Relaxed surfaces of IrPd31Ca4La4Al8 (Pmmm)

Miller indices refer to the conventional cell with roughly a = 16.7 Å, b = 4.2 Å, c = 11.5 Å. A slab's termination, or an adsorbate's site, needn't be the most stable one. Unless it was free, the lattice is the bulk crystal's, which may come from another functional.

A (001) slab (16 Al, 8 Ca, 2 Ir, 8 La and 62 Pd atoms, net moment 0.4 μB), relaxed in r2SCAN with the first 51 atoms held:
96
Lattice="4.1584 0 0 0 16.6367 0 0 0 36.6005" pbc="T T F"
Pd 2.079 4.096 13.034
Pd 2.079 8.318 13.007
Pd 2.079 12.54 13.034
Pd 2.079 0 13.068
Ca 0 2.02 13.1
La 0 6.161 13.095
La 0 10.475 13.095
Ca 0 14.616 13.1
Ir 0 0 15.126
Pd 2.079 2.002 15.126
Pd 0 4.089 15.126
Pd 2.079 6.223 15.126
Pd 0 8.318 15.126
Pd 2.079 10.414 15.126
Pd 0 12.547 15.126
Pd 2.079 14.634 15.126
Pd 2.079 0 17.184
Ca 0 2.02 17.151
Pd 2.079 4.096 17.218
La 0 6.161 17.157
Pd 2.079 8.318 17.244
La 0 10.475 17.157
Pd 2.079 12.54 17.218
Ca 0 14.616 17.151
Pd 0 0 19.357
Pd 2.079 2.047 19.358
Pd 0 4.1 19.381
Pd 2.079 6.21 19.393
Pd 0 8.318 19.391
Pd 2.079 10.426 19.393
Pd 0 12.536 19.381
Pd 2.079 14.589 19.358
Al 2.079 0 20.894
Al 0 2.033 20.894
Al 2.079 4.108 20.894
Al 0 6.199 20.894
Al 2.079 8.318 20.894
Al 0 10.438 20.894
Al 2.079 12.529 20.894
Al 0 14.603 20.894
Pd 0 0 22.431
Pd 2.079 2.047 22.43
Pd 0 4.1 22.407
Pd 2.079 6.21 22.395
Pd 0 8.318 22.397
Pd 2.079 10.426 22.395
Pd 0 12.536 22.407
Pd 2.079 14.589 22.43
Pd 2.079 8.318 24.544
Pd 2.079 4.096 24.57
Pd 2.079 12.54 24.57
Pd 0 0 7.887
Pd 2.079 2.049 7.893
Pd 0 4.116 7.878
Pd 2.079 6.211 7.859
Pd 0 8.318 7.862
Pd 2.079 10.426 7.859
Pd 0 12.521 7.878
Pd 2.079 14.587 7.893
Al 2.079 4.133 9.344
Al 0 6.216 9.29
Al 2.079 8.318 9.305
Al 0 10.421 9.29
Al 2.079 12.504 9.344
Al 2.079 0 9.388
Al 0 2.05 9.36
Al 0 14.587 9.36
Pd 0 0 10.922
Pd 2.079 2.073 10.918
Pd 0 4.132 10.883
Pd 2.079 6.235 10.859
Pd 0 8.318 10.86
Pd 2.079 10.402 10.859
Pd 0 12.505 10.883
Pd 2.079 14.564 10.918
Pd 2.079 0 24.628
Ca 0 2.027 24.635
La 0 6.174 24.642
La 0 10.462 24.642
Ca 0 14.61 24.635
Pd 2.079 2.113 26.642
Pd 2.079 14.524 26.642
Ir 0 0 26.71
Pd 0 4.144 26.665
Pd 2.079 6.273 26.686
Pd 0 8.318 26.697
Pd 2.079 10.364 26.686
Pd 0 12.493 26.665
Pd 2.079 0 28.297
Pd 2.079 4.191 28.473
Pd 2.079 12.445 28.473
Pd 2.079 8.318 28.574
Ca 0 2.04 28.817
Ca 0 14.597 28.817
La 0 6.183 28.898
La 0 10.453 28.898

A (100) slab (16 Al, 8 Ca, 2 Ir, 8 La and 62 Pd atoms), relaxed in r2SCAN with the first 48 atoms held:
96
Lattice="4.1584 0 0 0 23.073 0 0 0 30.2349" pbc="T T F"
Pd 2.079 0 11.87
Ca 0 2.026 11.888
Pd 2.079 4.232 11.915
Al 0 5.768 11.901
Pd 2.079 7.304 11.915
Ca 0 9.511 11.888
Pd 2.079 11.537 11.87
Ca 0 13.562 11.888
Pd 2.079 15.769 11.915
Al 0 17.305 11.901
Pd 2.079 18.841 11.915
Ca 0 21.047 11.888
Pd 0 0 13.957
Pd 2.079 2.092 13.964
Pd 0 4.256 13.968
Al 2.079 5.768 13.975
Pd 0 7.281 13.968
Pd 2.079 9.444 13.964
Pd 0 11.537 13.957
Pd 2.079 13.629 13.964
Pd 0 15.792 13.968
Al 2.079 17.305 13.975
Pd 0 18.817 13.968
Pd 2.079 20.981 13.964
La 0 2.031 16.029
La 0 9.505 16.029
La 0 13.568 16.029
La 0 21.042 16.029
Pd 2.079 0 16.09
Pd 2.079 4.267 16.078
Al 0 5.768 16.066
Pd 2.079 7.27 16.078
Pd 2.079 11.537 16.09
Pd 2.079 15.804 16.078
Al 0 17.305 16.066
Pd 2.079 18.806 16.078
Pd 0 0 18.186
Pd 2.079 2.118 18.186
Pd 0 4.265 18.186
Al 2.079 5.768 18.186
Pd 0 7.272 18.186
Pd 2.079 9.418 18.186
Pd 0 11.537 18.186
Pd 2.079 13.655 18.186
Pd 0 15.801 18.186
Al 2.079 17.305 18.186
Pd 0 18.808 18.186
Pd 2.079 20.955 18.186
Ca 0 2.073 7.731
Al 0 5.768 7.727
Ca 0 9.464 7.731
Ca 0 13.609 7.731
Al 0 17.305 7.727
Ca 0 21 7.731
Pd 2.079 4.342 7.931
Pd 2.079 7.195 7.931
Pd 2.079 15.878 7.931
Pd 2.079 18.731 7.931
Pd 2.079 0 8.267
Pd 2.079 11.537 8.267
Ir 0 0 9.809
Pd 2.079 2.204 9.814
Pd 2.079 9.333 9.814
Ir 0 11.537 9.809
Pd 2.079 13.74 9.814
Pd 2.079 20.869 9.814
Pd 0 4.23 9.87
Al 2.079 5.768 9.929
Pd 0 7.306 9.87
Pd 0 15.767 9.87
Al 2.079 17.305 9.929
Pd 0 18.843 9.87
Pd 2.079 0 20.288
Pd 2.079 4.271 20.265
Al 0 5.768 20.34
Pd 2.079 7.265 20.265
Pd 2.079 11.537 20.288
Pd 2.079 15.808 20.265
Al 0 17.305 20.34
Pd 2.079 18.802 20.265
La 0 2.042 20.368
La 0 9.495 20.368
La 0 13.578 20.368
La 0 21.031 20.368
Pd 0 0 22.319
Pd 2.079 2.184 22.295
Pd 2.079 9.352 22.295
Pd 0 11.537 22.319
Pd 2.079 13.721 22.295
Pd 2.079 20.889 22.295
Pd 0 4.316 22.361
Al 2.079 5.768 22.433
Pd 0 7.22 22.361
Pd 0 15.853 22.361
Al 2.079 17.305 22.433
Pd 0 18.757 22.361
